Relaxed surfaces of CaZnMgP2 (P2/m)

Miller indices refer to the conventional cell with roughly a = 7.2 Å, b = 4.1 Å, c = 6.9 Å, beta = 90.3°. A slab's termination, or an adsorbate's site, needn't be the most stable one. Unless it was free, the lattice is the bulk crystal's, which may come from another functional.

A (11-1) slab (8 Ca, 8 Mg, 16 P and 8 Zn atoms), relaxed in r2SCAN:
40
Lattice="8.0222 0 0 -2.1498 7.9604 0 0 0 26.4531" pbc="T T F"
Mg 3.245 0.92 7.73
Zn 2.113 4.762 8.04
P 1.42 2.54 8.057
P 0.423 6.484 8.244
Ca 6.925 3.991 8.474
Ca 5.836 7.925 8.536
P 4.332 5.362 8.631
P 5.455 1.486 8.717
Zn 3.922 3.164 9.538
Mg 2.662 7.093 9.469
Mg 1.172 2.46 10.605
Zn 0.035 6.407 10.682
P 0.466 0.096 11.398
P -0.563 4.149 11.356
Ca 5.914 1.554 11.648
Ca 4.835 5.548 11.632
P 3.326 3.034 11.892
P 2.229 6.925 11.936
Mg 2.649 0.66 12.612
Zn 1.63 4.684 12.599
Mg -0.975 4.023 13.841
Zn -2.105 7.959 13.854
P 5.318 5.718 14.517
P 6.371 1.649 14.561
Ca 3.782 3.129 14.805
Ca 2.712 7.095 14.822
P 2.237 0.534 15.097
P 1.208 4.587 15.055
Mg 0.502 2.223 15.848
Zn -0.511 6.236 15.771
Zn 5.775 1.518 16.915
Mg 4.885 5.55 16.984
P 4.241 3.196 17.737
P 3.215 7.281 17.822
Ca 1.711 4.719 17.917
Ca 2.771 0.692 17.979
P -0.898 6.159 18.209
P 0.254 2.143 18.396
Zn 5.434 7.881 18.413
Mg 6.452 3.762 18.724

A (201) slab (8 Ca, 8 Mg, 16 P and 8 Zn atoms), relaxed in r2SCAN:
40
Lattice="4.12 0 0 0 15.5443 0 0 0 26.4277" pbc="T T F"
Mg 2.06 7.818 7.81
Zn 0 0.017 7.976
P 0 6.526 8.219
P 2.06 14.354 8.161
Ca 2.06 4.429 8.499
Ca 0 12.211 8.516
P 0 2.328 8.609
P 2.06 10.127 8.682
Mg 2.06 1.174 9.429
Zn 0 9.008 9.484
Zn 0 6.172 10.63
Mg 2.06 13.961 10.727
P 2.06 4.937 11.343
P 0 12.702 11.435
Ca 0 2.796 11.631
Ca 2.06 10.571 11.616
P 0 8.447 11.824
P 2.06 0.669 11.945
Mg 2.06 7.204 12.535
Zn 0 15.015 12.615
Zn 0 12.237 13.813
Mg 2.06 4.503 13.893
P 2.06 11.038 14.483
P 0 3.26 14.604
Ca 2.06 1.136 14.812
Ca 0 8.911 14.797
P 0 14.55 14.993
P 2.06 6.77 15.085
Mg 2.06 13.291 15.701
Zn 0 5.536 15.797
Zn 0 2.7 16.943
Mg 2.06 10.533 16.999
P 2.06 1.58 17.746
P 0 9.38 17.819
Ca 2.06 7.279 17.929
Ca 0 15.041 17.912
P 0 5.182 18.209
P 2.06 12.898 18.266
Zn 0 11.69 18.452
Mg 2.06 3.889 18.618

A (001) slab (4 Ca, 4 Mg, 8 P and 4 Zn atoms), relaxed in r2SCAN:
20
Lattice="4.12 0 0 0 7.1425 0 0 0 27.0295" pbc="T T F"
Mg 2.06 1.25 7.553
Zn 0 4.799 7.897
P 0 2.469 8.226
P 2.06 5.963 8.212
Ca 0 0.07 10.067
Ca 2.06 3.589 10.089
P 2.06 1.267 11.839
P 0 4.75 11.861
Zn 0 2.44 12.588
Mg 2.06 5.964 12.628
Mg 2.06 1.292 14.402
Zn 0 4.817 14.441
P 0 2.506 15.169
P 2.06 5.99 15.191
Ca 2.06 3.668 16.94
Ca 0 0.044 16.962
P 2.06 1.294 18.818
P 0 4.788 18.803
Zn 0 2.457 19.132
Mg 2.06 6.006 19.477
